Relaxed point defects in LaKSeTe (R3m)

Each is one defect in a periodic cell, named by the atoms that it adds and removes. Nearby atoms may have rearranged, and its site needn't be the most stable one. Unless it was free, the lattice is the bulk crystal's, which may come from another functional.

One Se vacancy (K12La12Se11Te12, charge +2), loosely relaxed in r2SCAN+rVV10:
47
Lattice="-9.0842 2.6224 -7.8257 -2.2711 -9.1784 -7.8257 -11.3553 1.3112 7.8257" pbc="T T T"
K -11.498 -3.851 -11.916
Te -11.342 -6.546 -9.755
Te -6.808 -6.572 -9.742
Te -13.691 -2.624 -9.676
Te -9.097 -2.608 -9.742
La -17.925 -5.384 -8.011
La -9.065 -5.231 -7.874
La -13.566 -5.246 -7.821
La -11.398 -1.353 -7.828
La -15.911 -1.322 -7.781
Se -4.517 -7.883 -6.35
Se -9.085 -7.846 -6.3
Se -15.926 -3.984 -6.301
Se -11.336 -3.941 -6.297
Se -6.814 -3.932 -6.334
Se -13.64 -0.006 -6.293
Se -9.087 0.027 -6.349
K -11.308 1.336 -4.272
K -11.346 -6.553 -4.166
K -15.869 -6.547 -4.162
K -6.833 -6.532 -4.182
K -9.072 -2.657 -4.179
K -4.621 -2.666 -4.208
K -13.635 -2.632 -4.167
K -15.918 1.319 -4.167
K -18.043 -2.551 -4.073
K -6.811 1.149 -4.098
Te -2.401 -1.384 -1.976
Te -11.346 -1.183 -1.965
Te -13.51 2.563 -1.966
Te -6.846 -1.363 -1.852
Te -15.847 -1.277 -1.852
Te -13.563 -5.278 -1.809
Te -9.149 -5.28 -1.785
Te -18.169 2.696 -1.805
La -11.359 -3.637 -0.19
La -0.253 -0.148 -0.212
La -15.898 -3.931 -0.033
La -18.168 0.002 -0.033
La -13.61 -0.001 0.048
La -4.6 -0.015 0.001
La -9.061 0.054 0
Se -13.593 -2.648 1.523
Se -9.141 -2.62 1.522
Se -11.34 1.322 1.531
Se -15.894 1.353 1.516
K -11.337 -1.29 3.66

One Te vacancy (K12La12Se12Te11, charge +2), relaxed in r2SCAN+rVV10:
47
Lattice="-9.0842 2.6224 -7.8257 -2.2711 -9.1784 -7.8257 -11.3553 1.3112 7.8257" pbc="T T T"
K -11.35 -3.839 -12.097
Te -6.902 -6.531 -9.704
Te -13.602 -2.708 -9.721
Te -9.109 -2.707 -9.705
La -18.21 -5.238 -7.896
La -11.349 -1.312 -7.866
La -13.802 -5.142 -7.67
La -8.901 -5.137 -7.672
Se -9.142 -7.834 -6.377
Se -11.357 -3.994 -6.379
Se -13.649 -0.013 -6.354
Se -4.543 -7.861 -6.316
Se -20.451 -3.937 -6.32
Se -15.961 -3.895 -6.264
Se -6.748 -3.89 -6.26
Se -9.084 0.002 -6.319
K -11.432 1.267 -4.272
K -6.735 1.276 -4.273
K -15.936 -6.572 -4.15
K -11.358 -6.557 -4.186
K -6.811 -6.558 -4.178
K -13.604 -2.584 -4.154
K -9.096 -2.604 -4.178
K -4.531 -2.612 -4.158
K -15.855 1.319 -4.152
K -18.179 -2.625 -4.148
Te -13.639 -5.246 -1.93
Te -9.087 -5.24 -1.928
Te -15.888 -1.299 -1.902
Te -2.29 -1.318 -1.896
Te -11.284 -1.245 -1.888
Te -6.881 -1.238 -1.897
Te -18.181 2.617 -1.931
Te -13.533 2.665 -1.891
La -11.373 -3.968 -0.067
La -15.859 -3.928 -0.056
La -6.811 -3.929 -0.074
La -18.149 0.038 -0.055
La -13.616 0.014 -0.044
La -4.543 0.008 -0.032
La -9.087 -0.197 0.155
Se -13.611 -2.609 1.475
Se -15.883 1.325 1.476
Se -11.299 1.348 1.451
Se -9.084 -2.691 1.56
K -11.392 -1.329 3.672
La -11.368 1.307 7.782

One La vacancy (K12La11Se12Te12, charge -3), relaxed in r2SCAN+rVV10:
47
Lattice="-9.0842 2.6224 -7.8257 -2.2711 -9.1784 -7.8257 -11.3553 1.3112 7.8257" pbc="T T T"
K -11.356 -4.022 -12.122
Te -6.847 -6.549 -9.764
Te -9.096 -2.659 -9.766
Te -11.345 -6.553 -9.726
Te -13.627 -2.655 -9.725
La -11.282 -1.23 -7.871
La -18.265 -5.246 -7.839
La -13.623 -5.24 -7.849
La -9.068 -5.239 -7.842
Se -6.815 -3.938 -6.35
Se -9.113 -7.862 -6.325
Se -11.361 -3.965 -6.328
Se -15.852 -3.922 -6.322
Se -13.626 -0.003 -6.311
Se -4.778 -7.741 -6.199
Se -20.182 -3.785 -6.185
Se -9.092 -0.272 -6.199
K -11.274 1.356 -4.288
K -6.888 1.351 -4.297
K -6.886 -6.535 -4.16
K -9.097 -2.701 -4.162
K -4.595 -2.655 -4.191
K -18.068 -2.568 -4.156
K -13.595 -2.59 -4.167
K -15.85 1.316 -4.168
K -15.868 -6.571 -4.114
K -11.406 -6.584 -4.109
Te -13.617 -5.169 -1.916
Te -9.083 -5.244 -1.89
Te -2.361 -1.364 -1.942
Te -15.886 -1.307 -1.852
Te -11.339 -1.281 -1.882
Te -6.838 -1.298 -1.899
Te -18.094 2.589 -1.919
Te -13.596 2.616 -1.879
La -15.861 -4.029 -0.035
La -11.404 -4.015 -0.013
La -6.802 -3.927 -0.035
La -13.627 -0.003 -0.017
La -9.073 -0.004 -0.022
La -4.432 0.02 -0.045
La -18.231 0.076 -0.036
Se -13.629 -2.614 1.536
Se -9.05 -2.593 1.505
Se -15.889 1.303 1.534
Se -11.355 1.308 1.525
K -11.355 -1.278 3.712

One La vacancy (K12La11Se12Te12, charge -2, atomic moments summing to 0.6 μB), relaxed in r2SCAN+rVV10:
47
Lattice="-9.0842 2.6224 -7.8257 -2.2711 -9.1784 -7.8257 -11.3553 1.3112 7.8257" pbc="T T T"
K -11.357 -4.019 -12.11
Te -6.834 -6.539 -9.757
Te -9.079 -2.652 -9.758
Te -11.361 -6.56 -9.737
Te -13.625 -2.655 -9.732
La -13.621 -5.237 -7.863
La -9.09 -5.25 -7.862
La -11.285 -1.221 -7.89
La -4.56 -5.332 -7.792
La -18.214 -5.221 -7.775
La -6.894 -1.286 -7.793
Se -9.107 -7.867 -6.342
Se -11.364 -3.957 -6.342
Se -15.846 -3.917 -6.312
Se -6.835 -3.949 -6.322
Se -13.619 0.001 -6.325
Se -4.765 -7.741 -6.205
Se -20.208 -3.803 -6.196
Se -9.085 -0.258 -6.208
K -6.887 1.348 -4.283
K -11.279 1.352 -4.293
K -11.369 -6.569 -4.163
K -9.109 -2.696 -4.152
K -18.083 -2.576 -4.156
K -13.58 -2.574 -4.217
K -4.582 -2.648 -4.17
K -15.829 1.324 -4.219
K -15.887 -6.578 -4.132
K -6.891 -6.545 -4.15
Te -9.097 -5.253 -1.87
Te -13.621 -5.169 -1.92
Te -15.883 -1.305 -1.88
Te -11.366 -1.309 -1.879
Te -6.837 -1.296 -1.905
Te -2.325 -1.342 -1.945
Te -18.093 2.583 -1.924
Te -13.629 2.609 -1.877
La -4.429 0.013 -0.062
La -6.786 -3.918 -0.049
La -13.623 -0.001 0.001
La -9.072 -0.002 -0.038
La -11.354 -3.99 0.051
Se -13.639 -2.618 1.533
Se -9.043 -2.589 1.514
Se -15.897 1.294 1.533
Se -11.354 1.31 1.518
K -11.37 -1.292 3.693

One interstitial Se atom (K12La12Se13Te12, charge -2), loosely relaxed in r2SCAN+rVV10:
49
Lattice="-9.0842 2.6224 -7.8257 -2.2711 -9.1784 -7.8257 -11.3553 1.3112 7.8257" pbc="T T T"
K -11.297 -3.958 -12.026
Te -11.478 -6.628 -9.787
Te -6.799 -6.551 -9.734
Te -13.585 -2.724 -9.673
Te -9.073 -2.617 -9.733
La -9.173 -5.302 -7.98
La -18.148 -5.17 -8.021
La -13.684 -5.31 -7.833
La -22.638 -5.207 -7.827
La -11.29 -1.337 -7.829
Se -20.396 -3.913 -6.382
Se -15.885 -3.887 -6.36
Se -13.598 0.012 -6.355
Se -9.141 -7.914 -6.341
Se -4.512 -7.856 -6.302
Se -7.259 -4.196 -6.298
Se -11.421 -3.965 -6.344
Se -9.061 0.014 -6.301
K -18.207 -2.647 -4.257
K -11.337 -6.551 -4.19
K -6.781 -6.615 -4.225
K -15.905 -6.509 -4.186
K -13.622 -2.645 -4.225
K -9.117 -2.572 -4.225
K -15.911 1.319 -4.225
K -11.389 1.289 -4.236
K -6.803 1.369 -4.202
K -4.522 -2.611 -3.561
Te -8.947 -5.173 -2.05
Te -15.918 -1.326 -2.137
Te -13.649 -5.253 -1.928
Te -11.397 -1.284 -1.944
Te -18.184 2.6 -1.925
Te -13.621 2.565 -1.944
Te -2.181 -1.262 -1.815
Te -6.876 -1.227 -1.846
La -11.275 -3.964 -0.198
La -6.793 -3.922 -0.035
La -9.167 -0.018 -0.007
La -4.529 0.066 0
La -15.898 -3.804 0.053
La -18.056 -0.071 0.058
La -13.753 -0.08 0.053
Se -15.909 -1.323 1.418
Se -13.188 -2.864 1.524
Se -9.037 -2.638 1.465
Se -15.883 1.804 1.526
Se -11.388 1.29 1.56
K -11.316 -1.341 3.639

One interstitial Se atom (K12La12Se13Te12, charge -1, atomic moments summing to 0.7 μB), relaxed in r2SCAN+rVV10:
49
Lattice="-9.0842 2.6224 -7.8257 -2.2711 -9.1784 -7.8257 -11.3553 1.3112 7.8257" pbc="T T T"
K -11.319 -3.995 -11.99
Te -11.451 -6.615 -9.734
Te -6.798 -6.548 -9.717
Te -9.07 -2.618 -9.718
Te -13.598 -2.746 -9.62
La -18.17 -5.166 -8.032
La -9.141 -5.281 -7.931
La -13.659 -5.303 -7.794
La -15.884 -1.305 -7.804
La -11.29 -1.33 -7.82
Se -20.416 -3.923 -6.387
Se -9.121 -7.884 -6.313
Se -4.514 -7.829 -6.322
Se -7.078 -4.089 -6.325
Se -11.386 -3.963 -6.316
Se -15.922 -3.931 -6.345
Se -13.603 0.009 -6.332
Se -9.035 0 -6.324
K -15.962 -6.583 -4.2
K -11.364 -6.567 -4.181
K -6.767 -6.569 -4.239
K -18.234 -2.661 -4.241
K -13.619 -2.656 -4.227
K -9.07 -2.582 -4.24
K -15.919 1.328 -4.225
K -11.348 1.311 -4.244
K -6.844 1.368 -4.165
K -4.691 -2.703 -3.523
Te -15.914 -1.326 -2.135
Te -8.968 -5.183 -2.041
Te -11.326 -1.31 -1.985
Te -13.608 2.641 -1.986
Te -13.68 -5.257 -1.945
Te -18.202 2.576 -1.943
Te -2.243 -1.296 -1.836
Te -6.906 -1.225 -1.793
La -11.282 -3.982 -0.21
La -13.612 0.004 -0.179
La -13.582 -7.844 -0.028
La -15.887 -3.785 0.029
La -18.03 -0.073 0.027
La -9.147 -0.003 0.034
La -4.522 0.061 0.01
Se -13.329 -2.939 1.473
Se -9.092 -2.649 1.481
Se -15.539 -1.117 1.499
Se -11.424 1.269 1.54
Se -16.021 1.717 1.473
K -11.412 -1.355 3.63

One interstitial Te atom (K12La12Se12Te13, charge -2), loosely relaxed in r2SCAN+rVV10:
49
Lattice="-9.0842 2.6224 -7.8257 -2.2711 -9.1784 -7.8257 -11.3553 1.3112 7.8257" pbc="T T T"
K -11.316 -3.922 -12.056
Te -11.519 -6.653 -9.809
Te -6.799 -6.59 -9.765
Te -9.102 -2.597 -9.765
Te -13.574 -2.799 -9.605
La -9.213 -5.323 -8.064
La -18.149 -5.143 -8.114
La -13.689 -5.341 -7.793
La -22.595 -5.184 -7.805
La -11.279 -1.35 -7.798
Se -7.282 -4.205 -6.432
Se -20.358 -3.889 -6.398
Se -15.906 -3.901 -6.354
Se -13.601 0.01 -6.354
Se -9.144 -7.897 -6.333
Se -4.502 -7.847 -6.303
Se -11.408 -3.976 -6.335
Se -9.044 0.018 -6.302
Te -4.547 -2.628 -6.06
K -6.732 -6.552 -4.264
K -18.208 -2.648 -4.255
K -9.039 -2.56 -4.263
K -11.383 1.291 -4.264
K -15.949 -6.58 -4.211
K -11.324 -6.541 -4.203
K -13.631 -2.648 -4.223
K -15.919 1.314 -4.223
K -6.781 1.33 -4.23
K -4.525 -2.616 -3.131
Te -8.889 -5.138 -2.105
Te -15.918 -1.329 -2.094
Te -13.656 -5.276 -1.972
Te -11.375 -1.27 -1.986
Te -18.209 2.607 -1.972
Te -13.601 2.581 -1.988
Te -6.936 -1.184 -1.779
Te -2.121 -1.227 -1.731
La -11.252 -3.974 -0.293
La -6.803 -3.93 -0.001
La -15.893 -3.839 0.026
La -13.726 -0.06 0.02
La -18.079 -0.047 0.029
La -9.193 -0.009 0.031
La -4.535 0.079 0.03
Se -13.164 -2.893 1.399
Se -15.898 1.843 1.403
Se -9.059 -2.648 1.471
Se -11.415 1.271 1.585
K -11.401 -1.349 3.618

One interstitial Te atom (K12La12Se12Te13, charge -1, atomic moments summing to 0.6 μB), loosely relaxed in r2SCAN+rVV10:
49
Lattice="-9.0842 2.6224 -7.8257 -2.2711 -9.1784 -7.8257 -11.3553 1.3112 7.8257" pbc="T T T"
K -11.318 -4.005 -11.992
Te -11.471 -6.622 -9.716
Te -6.801 -6.566 -9.725
Te -9.081 -2.608 -9.724
Te -13.585 -2.813 -9.573
La -18.173 -5.146 -8.095
La -9.146 -5.283 -7.953
La -15.896 -1.313 -7.773
La -11.291 -1.34 -7.8
La -13.662 -5.312 -7.747
Se -7.073 -4.086 -6.379
Se -20.4 -3.918 -6.421
Se -9.123 -7.868 -6.294
Se -4.501 -7.832 -6.327
Se -11.372 -3.969 -6.299
Se -15.943 -3.936 -6.337
Se -13.608 0.01 -6.328
Se -9.031 0.009 -6.327
K -6.73 -6.54 -4.267
K -9.03 -2.569 -4.265
K -11.335 1.32 -4.262
K -16.008 -6.638 -4.22
K -11.347 -6.56 -4.19
K -18.247 -2.665 -4.244
K -13.625 -2.658 -4.234
K -15.924 1.322 -4.23
K -6.856 1.38 -4.17
K -4.778 -2.739 -3.237
Te -8.91 -5.156 -2.083
Te -15.917 -1.329 -2.126
Te -13.678 -5.279 -1.999
Te -11.286 -1.309 -2.029
Te -18.218 2.578 -1.988
Te -13.588 2.676 -2.027
Te -2.249 -1.296 -1.8
Te -6.964 -1.172 -1.739
La -11.263 -4.001 -0.281
La -13.57 0.027 -0.3
La -13.565 -7.838 -0.043
La -15.865 -3.816 0.005
La -18.04 -0.044 0.016
La -4.534 0.071 0.032
La -9.167 0.007 0.087
Se -13.268 -3.031 1.418
Se -16.061 1.8 1.424
Se -9.109 -2.663 1.486
Se -11.465 1.254 1.54
Te -15.433 -1.079 1.731
K -11.492 -1.361 3.608

One interstitial K atom (K13La12Se12Te12, charge +1), loosely relaxed in r2SCAN+rVV10:
49
Lattice="-9.0842 2.6224 -7.8257 -2.2711 -9.1784 -7.8257 -11.3553 1.3112 7.8257" pbc="T T T"
K -11.362 -3.953 -11.994
Te -11.406 -6.585 -9.726
Te -6.817 -6.59 -9.744
Te -13.602 -2.661 -9.676
Te -9.114 -2.608 -9.742
La -9.121 -5.27 -7.924
La -11.339 -1.3 -7.855
La -18.178 -5.254 -7.797
La -13.632 -5.278 -7.806
La -22.649 -5.211 -7.815
La -15.881 -1.304 -7.694
Se -6.829 -3.94 -6.556
Se -9.093 -7.873 -6.328
Se -4.527 -7.866 -6.32
Se -20.414 -3.918 -6.266
Se -15.896 -3.938 -6.278
Se -11.364 -3.939 -6.332
Se -13.598 0.014 -6.283
Se -9.079 0.011 -6.322
K -6.823 -6.981 -4.22
K -11.341 -6.551 -4.187
K -15.866 -6.52 -4.153
K -13.646 -2.624 -4.154
K -9.467 -2.411 -4.219
K -4.172 -2.407 -4.196
K -11.362 1.307 -4.16
K -6.834 1.315 -4.172
K -18.177 -2.628 -4.139
K -15.909 1.295 -4.149
K -6.816 -3.925 -3.617
Te -13.578 -5.245 -1.902
Te -15.889 -1.307 -1.905
Te -18.144 2.665 -1.901
Te -9.111 -5.264 -1.838
Te -11.411 -1.293 -1.819
Te -6.832 -1.266 -1.847
Te -2.198 -1.267 -1.838
Te -13.639 2.57 -1.82
La -15.866 -3.948 -0.084
La -18.167 0.039 -0.086
La -11.366 -3.935 0.028
La -13.66 -0.023 0.02
La -9.116 0.012 0.022
La -4.523 0.01 -0.022
Se -13.632 -2.652 1.538
Se -9.084 -2.619 1.548
Se -15.923 1.32 1.535
Se -11.379 1.298 1.552
K -11.307 -1.301 3.673

One interstitial La atom (K12La13Se12Te12, charge +3), relaxed in r2SCAN+rVV10:
49
Lattice="-9.0842 2.6224 -7.8257 -2.2711 -9.1784 -7.8257 -11.3553 1.3112 7.8257" pbc="T T T"
K -11.31 -3.969 -12.014
Te -13.651 -2.627 -9.775
Te -11.401 -6.583 -9.719
Te -6.827 -6.563 -9.697
Te -9.097 -2.632 -9.697
La -9.157 -5.288 -7.896
La -11.301 -1.263 -7.87
La -18.158 -5.276 -7.802
La -13.657 -5.321 -7.81
La -22.635 -5.201 -7.82
La -15.884 -1.303 -7.513
Se -9.115 -7.928 -6.386
Se -11.42 -3.93 -6.387
Se -4.514 -7.877 -6.331
Se -20.375 -3.895 -6.313
Se -15.893 -3.94 -6.278
Se -6.831 -3.945 -6.296
Se -13.587 0.023 -6.29
Se -9.079 0.028 -6.33
K -6.85 -7.173 -4.299
K -9.637 -2.348 -4.299
K -3.994 -2.305 -4.267
K -11.372 -6.563 -4.217
K -11.351 1.314 -4.157
K -6.817 1.366 -4.19
K -15.872 -6.498 -4.138
K -18.202 -2.638 -4.121
K -13.658 -2.624 -4.13
K -15.918 1.287 -4.128
La -6.795 -3.922 -3.458
Te -13.563 -5.233 -1.895
Te -9.043 -5.22 -1.95
Te -15.936 -1.333 -1.867
Te -6.831 -1.329 -1.949
Te -18.128 2.672 -1.893
Te -11.427 -1.289 -1.82
Te -2.171 -1.252 -1.832
Te -13.642 2.552 -1.82
La -15.846 -3.974 -0.074
La -18.178 0.065 -0.073
La -11.381 -3.907 0.022
La -13.674 -0.028 0.001
La -9.169 0.011 0.015
La -4.475 0.024 -0.041
Se -13.613 -2.671 1.523
Se -9.088 -2.615 1.547
Se -15.932 1.347 1.521
Se -11.39 1.291 1.546
K -11.293 -1.319 3.691

One interstitial La atom (K12La13Se12Te12, charge +2, atomic moments summing to 0.5 μB), relaxed in r2SCAN+rVV10:
49
Lattice="-9.0842 2.6224 -7.8257 -2.2711 -9.1784 -7.8257 -11.3553 1.3112 7.8257" pbc="T T T"
K -11.306 -3.971 -12.013
Te -13.607 -2.668 -9.777
Te -11.391 -6.578 -9.711
Te -6.821 -6.554 -9.698
Te -9.088 -2.63 -9.699
La -9.143 -5.278 -7.887
La -11.324 -1.267 -7.871
La -18.148 -5.266 -7.799
La -13.661 -5.304 -7.812
La -15.874 -1.299 -7.623
Se -9.115 -7.914 -6.37
Se -11.41 -3.934 -6.37
Se -4.512 -7.882 -6.331
Se -15.897 -3.965 -6.272
Se -20.388 -3.903 -6.305
Se -6.821 -3.937 -6.28
Se -13.562 0.038 -6.291
Se -9.084 0.034 -6.332
K -6.844 -7.154 -4.298
K -9.615 -2.349 -4.301
K -4.025 -2.323 -4.269
K -11.386 -6.57 -4.215
K -13.688 -2.612 -4.159
K -15.919 1.253 -4.16
K -11.344 1.318 -4.157
K -6.818 1.373 -4.19
K -15.869 -6.495 -4.14
K -18.168 -2.622 -4.144
La -6.804 -3.928 -3.375
Te -9.106 -5.255 -1.951
Te -6.84 -1.269 -1.953
Te -13.579 -5.222 -1.887
Te -15.927 -1.328 -1.857
Te -18.125 2.655 -1.887
Te -11.429 -1.292 -1.832
Te -2.177 -1.254 -1.85
Te -13.646 2.546 -1.831
La -15.859 -3.963 -0.053
La -18.177 0.05 -0.056
La -13.554 -7.824 -0.007
La -11.365 -3.905 0.028
La -13.665 -0.025 0.01
La -9.153 -0.002 0.013
La -4.49 0.01 -0.041
Se -13.611 -2.664 1.531
Se -15.925 1.345 1.528
Se -11.39 1.29 1.548
Se -9.111 -2.607 1.554
K -11.289 -1.317 3.69

Se in place of one K atom (K11La12Se13Te12, charge +1), relaxed in r2SCAN+rVV10:
48
Lattice="-9.0842 2.6224 -7.8257 -2.2711 -9.1784 -7.8257 -11.3553 1.3112 7.8257" pbc="T T T"
K -11.371 -3.924 -11.969
Te -9.029 -2.553 -9.768
Te -11.359 -6.573 -9.743
Te -6.849 -6.555 -9.742
Te -13.669 -2.624 -9.739
La -18.124 -5.266 -7.876
La -9.133 -5.233 -7.855
La -11.339 -1.299 -7.922
La -2.398 -9.065 -7.757
La -13.576 -5.26 -7.821
La -6.777 -1.387 -7.813
La -15.811 -1.296 -7.79
Se -9.087 -7.871 -6.377
Se -20.424 -3.951 -6.364
Se -15.926 -3.945 -6.354
Se -11.348 -3.864 -6.388
Se -9.041 0.04 -6.412
Se -4.641 -7.833 -6.283
Se -6.843 -3.903 -6.306
Se -13.62 -0.002 -6.33
K -9.169 -2.55 -4.279
K -6.848 -6.553 -4.183
K -15.832 -6.533 -4.185
K -18.176 -2.651 -4.206
K -13.588 -2.701 -4.183
K -4.573 -2.588 -4.153
K -15.877 1.323 -4.211
K -11.362 1.282 -4.179
K -6.817 1.299 -4.194
Se -10.138 -7.245 -3.302
Te -9.312 -5.157 -1.989
Te -18.318 2.767 -1.989
Te -13.619 -5.241 -1.857
Te -6.897 -1.388 -1.908
Te -15.924 -1.297 -1.943
Te -11.372 -1.342 -1.89
Te -2.275 -1.264 -1.911
Te -13.601 2.63 -1.907
La -15.945 -3.925 -0.064
La -13.632 0.015 -0.058
La -4.582 0.007 -0.081
La -9.127 0.002 -0.006
La -11.51 -3.874 0.094
Se -9.095 -2.682 1.467
Se -13.737 -2.587 1.546
Se -11.401 1.286 1.464
Se -15.914 1.351 1.469
K -11.432 -1.259 3.567

Se in place of one K atom (K11La12Se13Te12, charge +3), loosely relaxed in r2SCAN+rVV10:
48
Lattice="-9.0842 2.6224 -7.8257 -2.2711 -9.1784 -7.8257 -11.3553 1.3112 7.8257" pbc="T T T"
K -11.361 -3.925 -11.975
Te -6.719 -6.525 -9.762
Te -9.01 -2.566 -9.761
Te -11.36 -6.561 -9.747
Te -13.738 -2.64 -9.731
La -9.14 -5.277 -7.861
La -11.342 -1.343 -7.94
La -13.588 -5.267 -7.812
La -4.64 -5.189 -7.754
La -6.815 -1.435 -7.755
La -18.061 -5.288 -7.727
La -15.764 -1.239 -7.721
La -9.179 2.577 -7.728
Se -20.44 -3.941 -6.45
Se -9.038 -7.874 -6.365
Se -4.542 -7.846 -6.352
Se -11.334 -3.895 -6.365
Se -9.063 -0.008 -6.358
Se -15.905 -3.911 -6.308
Se -6.824 -3.945 -6.264
Se -13.568 0.028 -6.346
K -6.798 -6.658 -4.253
K -15.911 -6.622 -4.277
K -13.576 -2.57 -4.252
K -9.163 -2.563 -4.254
K -15.823 1.325 -4.255
K -18.175 -2.629 -4.2
K -11.364 1.302 -4.155
K -4.531 -2.619 -4.139
K -6.807 1.3 -4.15
Se -11.335 -6.547 -3.066
Te -13.479 -5.356 -2.113
Te -9.218 -5.33 -2.116
Te -18.183 2.813 -2.114
Te -11.352 -1.363 -1.888
Te -6.879 -1.406 -1.91
Te -15.932 -1.332 -1.894
Te -2.203 -1.281 -1.923
Te -13.669 2.643 -1.888
La -13.609 0.005 -0.065
La -4.56 0.021 -0.114
La -9.079 0.037 0.009
La -11.351 -3.831 0.093
Se -13.656 -2.653 1.479
Se -9.07 -2.648 1.509
Se -15.937 1.299 1.476
Se -11.389 1.283 1.487
K -11.415 -1.302 3.549

Se in place of one K atom (K11La12Se13Te12, charge -3), loosely relaxed in r2SCAN+rVV10:
48
Lattice="-9.0842 2.6224 -7.8257 -2.2711 -9.1784 -7.8257 -11.3553 1.3112 7.8257" pbc="T T T"
K -11.383 -3.963 -11.972
Te -11.371 -6.57 -9.724
Te -6.894 -6.519 -9.692
Te -13.655 -2.693 -9.672
Te -9.091 -2.716 -9.692
La -11.353 -1.223 -8.009
La -18.123 -5.256 -7.827
La -4.582 -5.288 -7.833
La -15.876 -1.301 -7.814
La -6.869 -1.33 -7.834
La -13.43 -5.358 -7.489
La -9.278 -5.361 -7.518
Se -13.597 0.014 -6.35
Se -8.623 -8.12 -6.284
Se -4.486 -7.899 -6.334
Se -20.422 -3.927 -6.283
Se -11.342 -3.414 -6.285
Se -9.081 0.06 -6.334
Se -15.888 -3.916 -6.227
Se -6.819 -3.94 -6.233
Se -11.347 -6.554 -5.796
K -15.888 -6.484 -4.16
K -18.218 -2.655 -4.18
K -11.365 1.3 -4.184
K -6.848 1.299 -4.152
K -6.843 -6.585 -4.115
K -13.562 -2.582 -4.136
K -9.126 -2.639 -4.116
K -4.562 -2.635 -4.143
K -15.828 1.343 -4.133
Te -2.142 -1.242 -2.043
Te -13.599 -5.2 -1.868
Te -16.019 -1.384 -1.949
Te -6.889 -1.302 -1.852
Te -18.113 2.617 -1.867
Te -9.098 -5.256 -1.82
Te -11.297 -1.263 -1.807
Te -13.55 2.645 -1.808
La -4.462 -0.048 -0.189
La -13.559 -7.831 -0.066
La -13.738 -0.069 -0.121
La -11.34 -3.894 0.002
La -9.08 0.22 0.337
Se -13.68 -2.678 1.536
Se -15.969 1.288 1.533
Se -9.061 -2.629 1.599
Se -11.807 1.046 1.561
K -11.285 -1.347 3.665

Se in place of one K atom (K11La12Se13Te12, charge +2, atomic moments summing to 0.6 μB), relaxed in r2SCAN+rVV10:
48
Lattice="-9.0842 2.6224 -7.8257 -2.2711 -9.1784 -7.8257 -11.3553 1.3112 7.8257" pbc="T T T"
K -11.36 -3.925 -11.98
Te -11.361 -6.563 -9.752
Te -6.742 -6.527 -9.753
Te -9.021 -2.581 -9.752
Te -13.729 -2.635 -9.742
La -11.348 -1.329 -7.952
La -9.137 -5.278 -7.863
La -18.111 -5.28 -7.784
La -13.591 -5.264 -7.834
La -4.613 -5.211 -7.778
La -6.815 -1.393 -7.782
La -15.799 -1.254 -7.758
La -9.124 2.596 -7.803
Se -9.033 -7.888 -6.399
Se -4.524 -7.874 -6.364
Se -20.44 -3.938 -6.383
Se -11.344 -3.883 -6.398
Se -13.581 0.023 -6.353
Se -9.078 0.012 -6.363
Se -15.916 -3.928 -6.33
Se -6.816 -3.937 -6.288
K -6.81 -6.652 -4.268
K -15.896 -6.612 -4.274
K -13.579 -2.577 -4.261
K -9.163 -2.58 -4.265
K -15.834 1.326 -4.259
K -18.172 -2.628 -4.194
K -4.521 -2.614 -4.154
K -11.365 1.301 -4.166
K -6.809 1.304 -4.157
Se -11.333 -6.544 -2.633
Te -13.624 -5.234 -2.055
Te -9.081 -5.249 -2.052
Te -18.155 2.619 -2.054
Te -11.35 -1.367 -1.897
Te -6.868 -1.397 -1.92
Te -15.928 -1.334 -1.905
Te -2.204 -1.278 -1.935
Te -13.668 2.649 -1.896
La -13.621 0 -0.086
La -4.551 0.011 -0.127
La -11.356 -3.875 0.038
La -9.08 0.035 -0.012
Se -11.398 1.281 1.441
Se -13.637 -2.651 1.478
Se -9.088 -2.648 1.493
Se -15.924 1.31 1.478
K -11.397 -1.292 3.551

Se in place of one K atom (K11La12Se13Te12, charge -2, atomic moments summing to 0.7 μB), loosely relaxed in r2SCAN+rVV10:
48
Lattice="-9.0842 2.6224 -7.8257 -2.2711 -9.1784 -7.8257 -11.3553 1.3112 7.8257" pbc="T T T"
K -11.386 -3.952 -11.976
Te -11.367 -6.567 -9.744
Te -6.867 -6.539 -9.702
Te -13.663 -2.703 -9.67
Te -9.087 -2.687 -9.701
La -11.356 -1.233 -7.984
La -4.564 -5.287 -7.828
La -18.129 -5.25 -7.828
La -15.89 -1.312 -7.807
La -6.857 -1.313 -7.827
La -9.182 -5.31 -7.665
La -13.463 -5.353 -7.573
Se -4.522 -7.9 -6.319
Se -20.433 -3.936 -6.28
Se -6.824 -3.943 -6.253
Se -11.424 -3.526 -6.283
Se -13.603 0.004 -6.326
Se -9.099 0.027 -6.322
Se -15.873 -3.938 -6.239
Se -11.09 -6.325 -5.728
K -15.874 -6.511 -4.158
K -18.202 -2.65 -4.18
K -11.368 1.296 -4.177
K -6.84 1.289 -4.155
K -6.892 -6.586 -4.124
K -9.138 -2.669 -4.12
K -13.605 -2.589 -4.106
K -4.583 -2.647 -4.139
K -15.853 1.308 -4.11
Te -2.194 -1.272 -2.005
Te -13.599 -5.224 -1.863
Te -15.994 -1.371 -1.914
Te -18.132 2.626 -1.863
Te -9.099 -5.257 -1.816
Te -11.306 -1.268 -1.813
Te -6.896 -1.307 -1.846
Te -13.558 2.634 -1.817
La -13.709 -0.054 -0.074
La -4.479 -0.044 -0.147
La -13.573 -7.841 -0.043
La -11.338 -3.907 0.003
La -9.088 0.192 0.248
Se -13.67 -2.664 1.543
Se -6.511 1.038 1.539
Se -11.672 1.107 1.546
Se -15.947 1.288 1.54
Se -9.071 -2.606 1.582
K -11.299 -1.33 3.67
